Relaxed point defects in Ga9Se9Sb7 (P3)

Each is one defect in a periodic cell, named by the atoms that it adds and removes. Nearby atoms may have rearranged, and its site needn't be the most stable one. Unless it was free, the lattice is the bulk crystal's, which may come from another functional.

One Ga vacancy (Ga17Sb14Se18, charge -1), loosely relaxed in r2SCAN+rVV10:
49
Lattice="-5.5649 -9.6387 0 -11.1299 0 0 0 0 -13.7091" pbc="T T T"
Ga -7.417 -8.478 -12.593
Ga -9.191 -5.379 -12.648
Ga -12.979 -5.325 -12.642
Ga -3.678 -2.147 -12.612
Ga -11.085 -8.551 -12.528
Ga -5.534 -5.319 -12.477
Ga -14.766 -8.562 -12.269
Ga -7.373 -2.052 -12.281
Se -11.059 -3.903 -12.085
Se -1.495 -1.19 -12.047
Se -9.253 -7.446 -11.35
Se -5.593 -7.451 -11.274
Se -12.831 -7.359 -11.304
Se -7.422 -4.302 -11.297
Se -3.631 -4.251 -11.335
Se -5.363 -1.012 -11.268
Se -9.136 -0.985 -11.101
Sb -6.326 -5.487 -7.661
Sb -10.359 -4.14 -7.68
Sb -7.138 -1.389 -7.702
Sb -0.035 -0.01 -7.706
Sb -9.52 -8.272 -7.613
Sb -13.504 -6.837 -7.626
Sb -3.146 -2.719 -7.577
Sb -11.932 -8.758 -6.09
Sb -4.763 -7.392 -6.106
Sb -8.718 -5.958 -6.092
Sb -9.528 -1.852 -6.129
Sb -12.68 -4.597 -6.005
Sb -5.564 -3.214 -6.049
Sb -2.34 -0.444 -6
Se -9.348 -7.56 -2.584
Se -3.803 -4.337 -2.549
Se -13.096 -7.63 -2.43
Se -5.558 -7.538 -2.352
Se -7.446 -4.235 -2.397
Se -5.723 -1.091 -2.446
Se -11.212 -4.21 -2.255
Se -1.826 -1.195 -2.195
Se -9.549 -1.227 -1.758
Ga -9.293 -5.439 -1.351
Ga -11.162 -8.592 -1.27
Ga -7.512 -8.547 -1.294
Ga -13.106 -5.439 -1.347
Ga -3.857 -2.212 -1.32
Ga -5.608 -5.363 -1.226
Ga -14.894 -8.551 -0.986
Ga -7.423 -2.181 -1.005
Ga -11.404 -2.314 -0.457

One Ga vacancy (Ga17Sb14Se18, charge -3), loosely relaxed in r2SCAN+rVV10:
49
Lattice="-5.5649 -9.6387 0 -11.1299 0 0 0 0 -13.7091" pbc="T T T"
Ga -14.847 -8.691 -12.451
Ga -11.115 -8.57 -12.516
Ga -7.455 -8.64 -12.462
Ga -12.97 -5.326 -12.522
Ga -9.372 -5.323 -12.52
Ga -5.595 -5.344 -12.49
Ga -3.661 -2.137 -12.483
Ga -7.539 -2.038 -12.462
Se -11.18 -4.146 -11.509
Se -1.75 -1.156 -11.457
Se -12.975 -7.489 -11.384
Se -7.465 -4.251 -11.363
Se -9.288 -7.466 -11.332
Se -5.574 -7.496 -11.334
Se -3.73 -4.308 -11.304
Se -5.541 -1.072 -11.346
Se -9.237 -1.031 -11.137
Sb -5.591 -9.637 -7.762
Sb -10.333 -4.177 -7.808
Sb -7.157 -1.39 -7.778
Sb -9.525 -8.284 -7.665
Sb -13.515 -6.863 -7.729
Sb -6.342 -5.519 -7.72
Sb -3.163 -2.711 -7.728
Sb -9.548 -1.895 -6.18
Sb -11.95 -8.762 -6.11
Sb -4.745 -7.391 -6.111
Sb -8.733 -5.967 -6.102
Sb -12.687 -4.587 -6.123
Sb -5.549 -3.224 -6.12
Sb -2.344 -0.487 -6.051
Se -9.241 -1.017 -2.512
Se -13.002 -7.487 -2.385
Se -9.266 -7.516 -2.433
Se -7.454 -4.25 -2.364
Se -3.738 -4.291 -2.423
Se -5.548 -1.085 -2.395
Se -5.586 -7.508 -2.323
Se -11.158 -4.193 -2.301
Se -1.746 -1.16 -2.201
Ga -11.124 -8.571 -1.251
Ga -14.833 -8.661 -1.206
Ga -7.462 -8.63 -1.18
Ga -9.353 -5.356 -1.241
Ga -12.972 -5.328 -1.235
Ga -5.593 -5.337 -1.212
Ga -3.685 -2.145 -1.203
Ga -7.513 -2.047 -1.224
Ga -10.99 -2.117 -0.221

One Ga vacancy (Ga17Sb14Se18, charge -2, atomic moments summing to 0.7 μB), loosely relaxed in r2SCAN+rVV10:
49
Lattice="-5.5649 -9.6387 0 -11.1299 0 0 0 0 -13.7091" pbc="T T T"
Ga -9.291 -5.361 -12.572
Ga -12.977 -5.341 -12.569
Ga -11.112 -8.571 -12.532
Ga -7.448 -8.575 -12.513
Ga -5.565 -5.343 -12.487
Ga -3.685 -2.143 -12.548
Ga -14.817 -8.628 -12.38
Ga -7.457 -2.063 -12.407
Se -11.128 -4.049 -11.784
Se -1.652 -1.181 -11.735
Se -9.285 -7.469 -11.338
Se -5.586 -7.482 -11.306
Se -12.916 -7.447 -11.339
Se -7.441 -4.28 -11.339
Se -3.691 -4.284 -11.322
Se -5.478 -1.051 -11.313
Se -9.22 -1.039 -11.197
Sb -5.579 -9.629 -7.712
Sb -13.492 -6.835 -7.661
Sb -6.318 -5.483 -7.681
Sb -10.338 -4.136 -7.726
Sb -7.136 -1.373 -7.72
Sb -9.51 -8.269 -7.628
Sb -3.137 -2.701 -7.626
Sb -11.924 -8.745 -6.068
Sb -4.742 -7.371 -6.084
Sb -8.715 -5.949 -6.081
Sb -5.545 -3.202 -6.055
Sb -9.523 -1.86 -6.122
Sb -12.668 -4.581 -6.03
Sb -2.327 -0.447 -5.993
Se -9.306 -7.537 -2.514
Se -3.766 -4.316 -2.492
Se -5.628 -1.086 -2.456
Se -13.041 -7.55 -2.437
Se -7.445 -4.258 -2.397
Se -5.58 -7.527 -2.347
Se -11.179 -4.216 -2.257
Se -1.806 -1.16 -2.194
Se -9.392 -1.119 -2.166
Ga -11.148 -8.586 -1.278
Ga -13.047 -5.395 -1.282
Ga -9.306 -5.407 -1.285
Ga -3.786 -2.181 -1.265
Ga -7.491 -8.574 -1.223
Ga -5.597 -5.356 -1.224
Ga -14.853 -8.596 -1.11
Ga -7.454 -2.118 -1.144
Ga -11.214 -2.211 -0.427

One Sb vacancy (Ga18Sb13Se18, charge -1), loosely relaxed in r2SCAN+rVV10:
49
Lattice="-5.5649 -9.6387 0 -11.1299 0 0 0 0 -13.7091" pbc="T T T"
Ga -14.841 -8.552 -12.469
Ga -11.137 -8.557 -12.513
Ga -7.416 -8.564 -12.496
Ga -12.998 -5.355 -12.511
Ga -9.272 -5.335 -12.532
Ga -5.581 -5.344 -12.483
Ga -11.125 -2.123 -12.486
Ga -7.412 -2.129 -12.488
Ga -3.708 -2.145 -12.486
Se -12.97 -7.487 -11.296
Se -9.276 -7.473 -11.347
Se -5.573 -7.484 -11.291
Se -11.136 -4.281 -11.343
Se -7.439 -4.268 -11.302
Se -3.71 -4.289 -11.301
Se -9.265 -1.064 -11.292
Se -5.548 -1.052 -11.307
Se -1.855 -1.063 -11.299
Sb -7.153 -1.454 -7.74
Sb -9.445 -8.259 -7.602
Sb -14.373 -6.978 -7.578
Sb -6.1 -5.416 -7.641
Sb -10.412 -4.47 -7.58
Sb -2.959 -2.682 -7.574
Sb -16.377 -9.484 -7.527
Sb -12.126 -8.681 -6.308
Sb -9.523 -2.044 -6.16
Sb -5.421 -3.113 -6.103
Sb -8.502 -6.054 -6.031
Sb -12.929 -4.852 -6.041
Sb -2.145 -0.336 -6.01
Se -12.997 -7.491 -2.424
Se -9.274 -7.501 -2.419
Se -5.562 -7.487 -2.412
Se -11.133 -4.264 -2.416
Se -7.417 -4.259 -2.422
Se -3.722 -4.282 -2.409
Se -5.558 -1.065 -2.423
Se -1.849 -1.079 -2.371
Se -9.272 -1.042 -2.388
Ga -9.272 -5.344 -1.252
Ga -11.14 -8.566 -1.237
Ga -7.416 -8.559 -1.22
Ga -14.844 -8.544 -1.197
Ga -12.992 -5.354 -1.236
Ga -5.582 -5.346 -1.216
Ga -11.115 -2.135 -1.202
Ga -7.411 -2.123 -1.218
Ga -3.721 -2.147 -1.21

One Se vacancy (Ga18Sb14Se17, charge -2), loosely relaxed in r2SCAN+rVV10:
49
Lattice="-5.5649 -9.6387 0 -11.1299 0 0 0 0 -13.7091" pbc="T T T"
Ga -11.551 -8.66 -12.458
Ga -13.313 -5.635 -12.503
Ga -9.421 -5.418 -12.527
Ga -3.729 -2.163 -12.506
Ga -7.421 -8.547 -12.39
Ga -14.009 -8.057 -12.388
Ga -5.644 -5.376 -12.41
Ga -11.109 -2.152 -12.388
Ga -7.478 -2.171 -12.412
Se -9.478 -7.558 -11.39
Se -11.326 -4.429 -11.386
Se -5.463 -7.522 -11.311
Se -7.577 -4.35 -11.296
Se -3.808 -4.241 -11.277
Se -5.555 -1.16 -11.295
Se -1.888 -1.091 -11.274
Se -9.25 -0.968 -11.299
Sb -13.493 -6.908 -7.798
Sb -9.534 -8.26 -7.672
Sb -6.352 -5.514 -7.731
Sb -10.302 -4.123 -7.726
Sb -3.177 -2.713 -7.737
Sb -7.174 -1.376 -7.721
Sb -11.129 -0.012 -7.741
Sb -4.723 -7.377 -6.178
Sb -12.715 -4.625 -6.203
Sb -11.936 -8.742 -6.125
Sb -8.722 -5.971 -6.107
Sb -5.55 -3.228 -6.144
Sb -9.538 -1.858 -6.119
Sb -2.352 -0.473 -6.107
Se -12.912 -7.426 -2.514
Se -3.756 -4.266 -2.45
Se -9.198 -7.516 -2.412
Se -7.426 -4.271 -2.379
Se -11.097 -4.193 -2.436
Se -5.57 -1.084 -2.419
Se -1.819 -1.058 -2.32
Se -5.488 -7.507 -2.236
Se -9.246 -0.974 -2.25
Ga -9.303 -5.36 -1.25
Ga -11.117 -8.552 -1.198
Ga -12.983 -5.3 -1.227
Ga -5.572 -5.32 -1.15
Ga -3.721 -2.154 -1.228
Ga -7.4 -2.139 -1.151
Ga -7.396 -8.551 -1.115
Ga -11.089 -2.125 -1.119
Ga -14.645 -8.444 -1.028

One Se vacancy (Ga18Sb14Se17, charge -1, atomic moments summing to 0.6 μB), loosely relaxed in r2SCAN+rVV10:
49
Lattice="-5.5649 -9.6387 0 -11.1299 0 0 0 0 -13.7091" pbc="T T T"
Ga -11.499 -8.569 -12.492
Ga -13.209 -5.653 -12.493
Ga -9.361 -5.369 -12.498
Ga -3.705 -2.144 -12.466
Ga -7.404 -8.559 -12.399
Ga -14.215 -8.169 -12.412
Ga -5.636 -5.345 -12.411
Ga -7.447 -2.161 -12.421
Ga -11.119 -2.114 -12.395
Se -9.451 -7.524 -11.393
Se -11.292 -4.407 -11.375
Se -5.441 -7.503 -11.312
Se -3.754 -4.277 -11.287
Se -5.562 -1.084 -11.309
Se -9.218 -0.921 -11.316
Se -7.532 -4.307 -11.247
Se -1.868 -1.07 -11.228
Sb -13.485 -6.917 -7.83
Sb -9.515 -8.276 -7.687
Sb -6.339 -5.526 -7.72
Sb -10.288 -4.137 -7.721
Sb -3.171 -2.725 -7.737
Sb -7.167 -1.398 -7.731
Sb -11.121 -0.018 -7.732
Sb -11.929 -8.752 -6.163
Sb -4.698 -7.382 -6.185
Sb -12.713 -4.647 -6.213
Sb -8.71 -5.993 -6.114
Sb -5.54 -3.237 -6.15
Sb -9.529 -1.868 -6.125
Sb -2.348 -0.49 -6.112
Se -12.967 -7.454 -2.554
Se -9.244 -7.508 -2.358
Se -7.435 -4.268 -2.397
Se -3.751 -4.269 -2.387
Se -11.131 -4.225 -2.37
Se -5.571 -1.083 -2.383
Se -5.537 -7.49 -2.27
Se -1.837 -1.059 -2.322
Se -9.263 -1.006 -2.271
Ga -11.188 -8.538 -1.241
Ga -13.006 -5.377 -1.233
Ga -9.287 -5.339 -1.217
Ga -7.415 -2.153 -1.155
Ga -3.715 -2.142 -1.186
Ga -7.408 -8.562 -1.12
Ga -14.717 -8.471 -1.1
Ga -5.602 -5.319 -1.147
Ga -11.116 -2.118 -1.119

One interstitial Ga atom (Ga19Sb14Se18, charge +1), relaxed in r2SCAN+rVV10:
51
Lattice="-5.5649 -9.6387 0 -11.1299 0 0 0 0 -13.7091" pbc="T T T"
Ga -11.112 -8.536 -12.57
Ga -12.967 -5.377 -12.571
Ga -9.306 -5.372 -12.581
Ga -14.837 -8.566 -12.49
Ga -7.41 -8.577 -12.488
Ga -5.569 -5.372 -12.535
Ga -11.119 -2.134 -12.494
Ga -7.427 -2.121 -12.546
Ga -3.692 -2.148 -12.529
Se -12.953 -7.5 -11.358
Se -9.276 -7.478 -11.359
Se -11.136 -4.305 -11.376
Se -7.441 -4.281 -11.377
Se -3.694 -4.306 -11.356
Se -5.551 -1.049 -11.372
Se -5.559 -7.485 -11.301
Se -9.254 -1.075 -11.303
Se -1.855 -1.086 -11.304
Ga -5.622 -3.283 -9.217
Sb -5.582 -9.625 -7.688
Sb -9.546 -8.243 -7.665
Sb -13.514 -6.906 -7.677
Sb -10.347 -4.12 -7.737
Sb -6.359 -5.486 -7.36
Sb -3.246 -2.707 -7.447
Sb -7.131 -1.407 -7.413
Sb -12.675 -4.648 -6.081
Sb -11.877 -8.663 -5.996
Sb -4.676 -7.453 -6.004
Sb -8.896 -5.962 -6.01
Sb -9.644 -1.898 -6.049
Sb -2.354 -0.371 -6.007
Sb -5.547 -3.212 -5.724
Se -9.244 -7.519 -2.452
Se -7.416 -4.275 -2.455
Se -3.711 -4.288 -2.453
Se -12.988 -7.491 -2.449
Se -5.57 -7.505 -2.394
Se -11.119 -4.256 -2.449
Se -5.548 -1.074 -2.447
Se -1.832 -1.085 -2.388
Se -9.269 -1.041 -2.411
Ga -11.119 -8.566 -1.289
Ga -9.273 -5.364 -1.298
Ga -12.978 -5.348 -1.29
Ga -5.57 -5.348 -1.257
Ga -3.706 -2.158 -1.25
Ga -7.413 -2.135 -1.268
Ga -14.829 -8.551 -1.215
Ga -7.419 -8.58 -1.21
Ga -11.103 -2.139 -1.215

One interstitial Ga atom (Ga19Sb14Se18, charge -1), relaxed in r2SCAN+rVV10:
51
Lattice="-5.5649 -9.6387 0 -11.1299 0 0 0 0 -13.7091" pbc="T T T"
Ga -9.104 -5.274 -12.63
Ga -12.947 -5.441 -12.498
Ga -5.632 -5.291 -12.548
Ga -7.351 -1.803 -12.452
Ga -11.05 -8.659 -12.397
Ga -7.349 -8.639 -12.417
Ga -11.047 -2.152 -12.42
Ga -3.692 -2.15 -12.419
Ga -14.803 -8.657 -12.33
Se -9.179 -7.416 -11.404
Se -11.044 -4.379 -11.408
Se -3.683 -4.354 -11.352
Se -5.545 -7.435 -11.308
Se -7.391 -4.152 -11.33
Se -12.898 -7.55 -11.24
Se -1.795 -1.142 -11.235
Se -9.335 -1.08 -11.038
Se -5.371 -1.04 -11.039
Sb -9.727 -8.115 -7.836
Sb -6.469 -5.247 -7.759
Sb -10.602 -3.714 -7.751
Sb -13.68 -6.558 -7.674
Sb -3.323 -2.541 -7.709
Sb -7.347 -1.127 -7.707
Sb -5.708 -9.341 -7.591
Sb -8.981 -5.737 -6.361
Sb -12.057 -8.485 -6.156
Sb -5.727 -2.976 -6.127
Sb -2.58 -0.179 -6.067
Sb -4.923 -7.023 -6.028
Sb -12.852 -4.325 -6.044
Sb -9.678 -1.594 -6.035
Ga -7.391 -7.089 -4.329
Se -7.339 -4.731 -2.895
Se -11.084 -4.377 -2.374
Se -3.667 -4.38 -2.355
Se -5.505 -1.206 -2.413
Se -12.93 -7.658 -2.321
Se -9.223 -7.697 -2.306
Se -9.139 -1.248 -2.312
Se -1.777 -1.216 -2.333
Se -5.425 -7.726 -2.24
Ga -9.115 -5.428 -1.359
Ga -5.622 -5.419 -1.288
Ga -12.941 -5.488 -1.204
Ga -11.015 -2.237 -1.152
Ga -3.69 -2.229 -1.162
Ga -11.154 -8.829 -1.113
Ga -7.334 -8.742 -1.121
Ga -7.252 -2.545 -1.135
Ga -14.664 -8.836 -1.042

One interstitial Ga atom (Ga19Sb14Se18, charge -3), relaxed in r2SCAN+rVV10:
51
Lattice="-5.5649 -9.6387 0 -11.1299 0 0 0 0 -13.7091" pbc="T T T"
Ga -10.734 -8.826 -12.681
Ga -14.749 -8.562 -12.557
Ga -12.945 -5.524 -12.647
Ga -9.288 -5.431 -12.633
Ga -7.449 -8.52 -12.468
Ga -5.54 -5.359 -12.5
Ga -11.172 -2.148 -12.507
Ga -7.364 -2.115 -12.439
Ga -3.811 -2.136 -12.413
Se -12.782 -7.66 -11.481
Se -11.144 -4.346 -11.461
Se -3.63 -4.398 -11.352
Se -7.453 -4.312 -11.38
Se -5.487 -7.512 -11.343
Se -9.299 -1.074 -11.344
Se -1.889 -1.058 -11.314
Se -9.204 -7.394 -11.231
Se -5.594 -1.209 -11.021
Ga -5.716 -3.098 -9.116
Sb -13.584 -7.124 -7.814
Sb -6.23 -5.619 -7.653
Sb -10.374 -4.334 -7.697
Sb -11.203 -0.178 -7.71
Sb -3.297 -2.746 -7.625
Sb -9.538 -8.109 -7.524
Sb -6.954 -1.568 -7.111
Sb -4.699 -7.636 -6.116
Sb -9.68 -2.059 -6.108
Sb -2.473 -0.479 -6.095
Sb -8.603 -5.866 -6.038
Sb -12.541 -5.201 -5.964
Sb -11.813 -8.116 -5.793
Sb -5.362 -3.552 -5.779
Se -13.265 -7.369 -2.783
Se -9.197 -7.416 -2.634
Se -11.159 -4.232 -2.481
Se -5.645 -7.442 -2.371
Se -7.399 -4.135 -2.385
Se -3.772 -4.111 -2.376
Se -9.306 -1.031 -2.362
Se -5.634 -0.792 -2.361
Se -1.924 -1.02 -2.3
Ga -13.027 -5.397 -1.361
Ga -9.283 -5.344 -1.353
Ga -14.847 -8.465 -1.29
Ga -11.252 -7.991 -1.255
Ga -7.541 -8.472 -1.194
Ga -5.569 -5.281 -1.225
Ga -11.167 -2.127 -1.217
Ga -7.375 -1.982 -1.176
Ga -3.883 -1.964 -1.139

One interstitial Ga atom (Ga19Sb14Se18, charge -2, atomic moments summing to 0.4 μB), relaxed in r2SCAN+rVV10:
51
Lattice="-5.5649 -9.6387 0 -11.1299 0 0 0 0 -13.7091" pbc="T T T"
Ga -12.921 -5.54 -12.671
Ga -10.848 -8.83 -12.648
Ga -14.759 -8.567 -12.564
Ga -9.308 -5.455 -12.639
Ga -7.444 -8.534 -12.485
Ga -5.543 -5.363 -12.52
Ga -11.154 -2.152 -12.522
Ga -7.36 -2.122 -12.441
Ga -3.804 -2.137 -12.424
Se -12.83 -7.637 -11.452
Se -11.15 -4.349 -11.474
Se -5.501 -7.511 -11.36
Se -3.615 -4.404 -11.38
Se -7.452 -4.322 -11.39
Se -9.23 -7.436 -11.275
Se -9.293 -1.075 -11.345
Se -1.872 -1.071 -11.333
Se -5.581 -1.267 -10.993
Ga -5.586 -3.315 -9.165
Sb -10.294 -4.211 -7.854
Sb -13.566 -7.023 -7.807
Sb -0.028 -0.046 -7.659
Sb -9.49 -8.246 -7.588
Sb -3.272 -2.714 -7.378
Sb -6.326 -5.502 -7.26
Sb -7.053 -1.592 -7.339
Sb -12.59 -4.865 -6.196
Sb -11.924 -8.633 -6.05
Sb -9.667 -2.027 -6.101
Sb -4.583 -7.594 -5.973
Sb -8.976 -5.927 -5.954
Sb -2.33 -0.356 -5.93
Sb -5.494 -3.288 -5.586
Se -13.192 -7.382 -2.765
Se -9.163 -7.426 -2.641
Se -11.146 -4.225 -2.475
Se -5.62 -7.44 -2.384
Se -7.406 -4.14 -2.389
Se -3.762 -4.131 -2.386
Se -9.289 -1.027 -2.377
Se -5.61 -0.823 -2.385
Se -1.905 -1.035 -2.304
Ga -13.018 -5.388 -1.375
Ga -9.281 -5.358 -1.358
Ga -14.823 -8.464 -1.301
Ga -11.202 -8.035 -1.27
Ga -7.507 -8.487 -1.212
Ga -5.577 -5.28 -1.24
Ga -11.146 -2.122 -1.222
Ga -7.362 -1.986 -1.186
Ga -3.862 -1.98 -1.151

One interstitial Sb atom (Ga18Sb15Se18, charge +1), relaxed in r2SCAN+rVV10:
51
Lattice="-5.5649 -9.6387 0 -11.1299 0 0 0 0 -13.7091" pbc="T T T"
Ga -10.957 -8.81 -12.561
Ga -7.248 -8.827 -12.577
Ga -12.827 -5.598 -12.556
Ga -9.102 -5.604 -12.63
Ga -5.387 -5.561 -12.565
Ga -10.969 -2.408 -12.587
Ga -7.208 -2.371 -12.63
Ga -3.541 -2.374 -12.569
Ga -14.656 -8.802 -12.532
Se -9.084 -7.728 -11.411
Se -5.4 -7.719 -11.395
Se -10.943 -4.554 -11.414
Se -7.27 -4.498 -11.44
Se -3.537 -4.506 -11.363
Se -9.081 -1.351 -11.443
Se -5.393 -1.311 -11.375
Se -1.67 -1.325 -11.383
Se -12.8 -7.735 -11.347
Sb -10.578 -0.109 -8.455
Sb -6.808 -5.327 -7.952
Sb -10.688 -3.638 -7.884
Sb -7.749 -0.412 -7.925
Sb -10.098 -7.845 -7.76
Sb -3.532 -2.142 -7.839
Sb -14 -6.042 -7.529
Sb -5.955 -3.072 -6.396
Sb -9.17 -5.578 -6.304
Sb -12.472 -8.043 -6.066
Sb -12.983 -3.766 -6.123
Sb -9.621 -1.664 -6.068
Sb -5.888 -8.888 -5.91
Sb -3.222 -0.018 -5.908
Sb -5.099 -5.849 -5.684
Se -9.099 -7.736 -2.499
Se -10.969 -4.524 -2.512
Se -7.235 -4.52 -2.52
Se -3.53 -4.51 -2.468
Se -5.375 -1.289 -2.524
Se -1.676 -1.308 -2.5
Se -12.82 -7.725 -2.429
Se -5.378 -7.734 -2.415
Se -9.096 -1.293 -2.442
Ga -10.948 -8.809 -1.293
Ga -7.259 -8.818 -1.296
Ga -12.813 -5.577 -1.277
Ga -9.101 -5.585 -1.346
Ga -5.394 -5.568 -1.286
Ga -10.966 -2.395 -1.307
Ga -7.21 -2.382 -1.341
Ga -3.54 -2.363 -1.301
Ga -14.654 -8.803 -1.24

One interstitial Sb atom (Ga18Sb15Se18, charge +3), loosely relaxed in r2SCAN+rVV10:
51
Lattice="-5.5649 -9.6387 0 -11.1299 0 0 0 0 -13.7091" pbc="T T T"
Ga -10.915 -8.735 -12.416
Ga -7.21 -8.723 -12.409
Ga -12.823 -5.501 -12.406
Ga -9.092 -5.492 -12.432
Ga -5.407 -5.476 -12.422
Ga -10.979 -2.302 -12.405
Ga -7.246 -2.261 -12.405
Ga -3.553 -2.279 -12.444
Ga -14.674 -8.702 -12.318
Se -9.059 -7.641 -11.252
Se -3.545 -4.41 -11.253
Se -12.758 -7.65 -11.237
Se -5.398 -7.595 -11.199
Se -10.961 -4.454 -11.218
Se -7.258 -4.407 -11.238
Se -9.132 -1.229 -11.223
Se -5.381 -1.212 -11.213
Se -1.7 -1.23 -11.24
Sb -13.961 -6.407 -8.214
Sb -6.085 -9.387 -8.073
Sb -7.521 -1.328 -7.98
Sb -9.844 -7.887 -7.754
Sb -10.729 -3.818 -7.747
Sb -3.639 -2.394 -7.725
Sb -6.816 -5.016 -7.491
Sb -12.49 -8.45 -6.724
Sb -5.084 -7.145 -6.576
Sb -9.924 -1.369 -6.376
Sb -13.153 -4.367 -6.284
Sb -2.696 -0.14 -6.163
Sb -9.241 -5.639 -6.021
Sb -5.931 -2.745 -5.941
Sb -14.593 -8.699 -4.625
Se -10.96 -4.416 -2.362
Se -7.254 -4.406 -2.351
Se -5.389 -1.191 -2.362
Se -9.076 -7.628 -2.347
Se -5.368 -7.648 -2.261
Se -3.54 -4.418 -2.349
Se -1.682 -1.213 -2.346
Se -12.799 -7.623 -2.213
Se -9.105 -1.195 -2.223
Ga -9.112 -5.485 -1.164
Ga -5.402 -5.449 -1.151
Ga -3.551 -2.272 -1.17
Ga -10.891 -8.725 -1.141
Ga -7.265 -8.732 -1.138
Ga -12.81 -5.428 -1.138
Ga -11.005 -2.314 -1.131
Ga -7.194 -2.287 -1.132
Ga -14.662 -8.695 -1.016

One interstitial Sb atom (Ga18Sb15Se18, charge -1), relaxed in r2SCAN+rVV10:
51
Lattice="-5.5649 -9.6387 0 -11.1299 0 0 0 0 -13.7091" pbc="T T T"
Ga -11.012 -8.573 -12.504
Ga -12.927 -5.321 -12.494
Ga -9.2 -5.336 -12.49
Ga -5.486 -5.345 -12.472
Ga -11.041 -2.126 -12.462
Ga -7.34 -2.113 -12.466
Ga -3.636 -2.135 -12.475
Ga -14.791 -8.577 -12.429
Ga -7.321 -8.549 -12.42
Se -12.878 -7.497 -11.362
Se -9.194 -7.468 -11.283
Se -11.064 -4.275 -11.308
Se -7.346 -4.268 -11.303
Se -3.641 -4.268 -11.282
Se -5.472 -1.053 -11.281
Se -1.777 -1.073 -11.276
Se -5.477 -7.459 -11.224
Se -9.189 -1.077 -11.237
Sb -13.91 -6.475 -8.116
Sb -11.123 -0.123 -7.983
Sb -7.156 -2.039 -7.899
Sb -6.374 -5.008 -7.573
Sb -10.458 -4.55 -7.628
Sb -3.138 -2.7 -7.417
Sb -9.36 -8.178 -7.325
Sb -13.264 -8.93 -6.685
Sb -4.753 -7.496 -6.365
Sb -9.634 -2.084 -6.41
Sb -12.765 -4.966 -5.971
Sb -2.051 -0.458 -6.019
Sb -8.568 -5.814 -5.905
Sb -5.459 -2.963 -5.775
Sb -11.12 -8.051 -5.119
Se -9.148 -7.491 -2.357
Se -5.489 -7.491 -2.374
Se -11.049 -4.265 -2.401
Se -7.339 -4.257 -2.373
Se -3.642 -4.261 -2.408
Se -5.486 -1.053 -2.405
Se -9.188 -1.049 -2.375
Se -12.934 -7.486 -2.311
Se -1.773 -1.06 -2.321
Ga -11.024 -8.569 -1.215
Ga -12.92 -5.312 -1.21
Ga -9.195 -5.337 -1.208
Ga -5.485 -5.342 -1.2
Ga -11.027 -2.136 -1.183
Ga -7.322 -2.117 -1.187
Ga -3.658 -2.134 -1.191
Ga -14.796 -8.57 -1.15
Ga -7.317 -8.553 -1.14

One interstitial Sb atom (Ga18Sb15Se18, charge -3), relaxed in r2SCAN+rVV10:
51
Lattice="-5.5649 -9.6387 0 -11.1299 0 0 0 0 -13.7091" pbc="T T T"
Ga -10.964 -2.067 -12.728
Ga -7.254 -8.604 -12.643
Ga -14.492 -8.447 -12.618
Ga -5.522 -5.469 -12.575
Ga -9.199 -5.433 -12.614
Ga -7.428 -2.174 -12.615
Ga -3.645 -2.216 -12.597
Ga -11.196 -8.551 -12.403
Ga -12.905 -5.573 -12.407
Se -11.018 -4.238 -11.55
Se -1.757 -1.139 -11.503
Se -9.135 -7.568 -11.444
Se -5.46 -7.562 -11.386
Se -3.667 -4.355 -11.408
Se -7.369 -4.327 -11.448
Se -5.51 -1.172 -11.413
Se -9.196 -1.075 -11.389
Se -12.67 -7.407 -10.818
Sb -11.531 -5.442 -8.411
Sb -5.874 -9.554 -8.293
Sb -6.614 -5.185 -7.862
Sb -9.714 -7.883 -7.809
Sb -3.265 -3.168 -7.794
Sb -7.023 -0.984 -7.54
Sb -2.438 -0.697 -6.557
Sb -13.169 -6.54 -6.363
Sb -5.635 -7.453 -6.346
Sb -10.218 -3.714 -6.346
Sb -9.63 -0.863 -6.277
Sb -5.679 -3.13 -6.116
Sb -8.302 -6.344 -5.886
Sb -11.376 -8.777 -5.694
Sb -12.909 -3.655 -5.39
Se -9.25 -1.414 -2.814
Se -5.68 -7.517 -2.696
Se -7.395 -4.418 -2.495
Se -1.862 -1.169 -2.501
Se -13.149 -7.741 -2.403
Se -9.374 -7.656 -2.403
Se -11.198 -4.526 -2.386
Se -3.679 -4.455 -2.357
Se -5.57 -1.161 -2.38
Ga -7.374 -8.637 -1.355
Ga -11.065 -2.262 -1.432
Ga -7.497 -2.256 -1.35
Ga -15.236 -8.985 -1.265
Ga -9.244 -5.49 -1.312
Ga -5.587 -5.537 -1.292
Ga -3.691 -2.263 -1.29
Ga -11.283 -8.648 -1.157
Ga -13.026 -5.677 -1.146
